Relaxed crystal structures

Ag2PdCl4 (Cmce), relaxed in PBE:
{"group": "Cmce", "cell": {"a": 9.949, "b": 8.413, "c": 8.315}, "sites": [["Ag", "8e", 0.25, 0.2153, 0.25], ["Pd", "4a", 0, 0, 0], ["Cl", "8d", 0.2331, 0, 0], ["Cl", "8f", 0, 0.1971, 0.8035]]}

AgAuCl4 (I4/mcm), relaxed in PBE:
{"group": "I4/mcm", "cell": {"a": 6.907, "c": 12.461}, "sites": [["Ag", "4a", 0, 0, 0.25], ["Au", "4d", 0, 0.5, 0], ["Cl", "16l", 0.1707, 0.6707, 0.1308]]}

AgCl (Fm-3m), relaxed in PBE:
{"group": "Fm-3m", "cell": {"a": 5.613}, "sites": [["Ag", "4a", 0, 0, 0], ["Cl", "4b", 0.5, 0.5, 0.5]]}

Ag2PtCl6 (P-31m), relaxed in PBE:
{"group": "P-31m", "cell": {"a": 6.386, "c": 5.859}, "sites": [["Pt", "1a", 0, 0, 0], ["Ag", "2d", "1/3", "2/3", 0.5], ["Cl", "6k", 0.3077, 0, 0.2289]]}

AgCl2 (Pbca), relaxed in PBE:
{"group": "Pbca", "cell": {"a": 5.922, "b": 6.555, "c": 8.259}, "sites": [["Ag", "4a", 0, 0, 0], ["Cl", "8c", 0.1778, 0.3086, 0.1088]]}

AgCl5 (R3m), relaxed in PBE:
{"group": "R3m", "cell": {"a": 4.391, "c": 38.784}, "sites": [["Ag", "3a", 0, 0, 0.3333], ["Cl", "3a", 0, 0, -0.0001], ["Cl", "3a", 0, 0, 0.0806], ["Cl", "3a", 0, 0, 0.1327], ["Cl", "3a", 0, 0, 0.9192], ["Cl", "3a", 0, 0, 0.8671]]}

AgCl6 (R-3), relaxed in PBE:
{"group": "R-3", "cell": {"a": 10.114, "c": 11.575}, "sites": [["Ag", "3a", 0, 0, 0], ["Cl", "18f", 0.2098, 0.0819, 0.1574]]}

AgCl9 (P1), relaxed in PBE:
{"group": "P1", "cell": {"a": 4.507, "b": 4.427, "c": 19.87, "alpha": 87.37, "beta": 97.38, "gamma": 121.12}, "sites": [["Ag", "1a", 0.34, 0.667, 0.014], ["Cl", "1a", -0.0072, -0.0064, 0.001], ["Cl", "1a", 0.3346, 0.8759, 0.146], ["Cl", "1a", 0.5743, 0.8299, 0.2377], ["Cl", "1a", 0.0003, 0.7795, 0.3576], ["Cl", "1a", 0.8272, 0.7845, 0.4468], ["Cl", "1a", 0.5022, 0.7922, 0.566], ["Cl", "1a", 0.7877, 0.811, 0.6554], ["Cl", "1a", 0.2637, 0.8339, 0.7742], ["Cl", "1a", 0.135, 0.893, 0.8653]]}
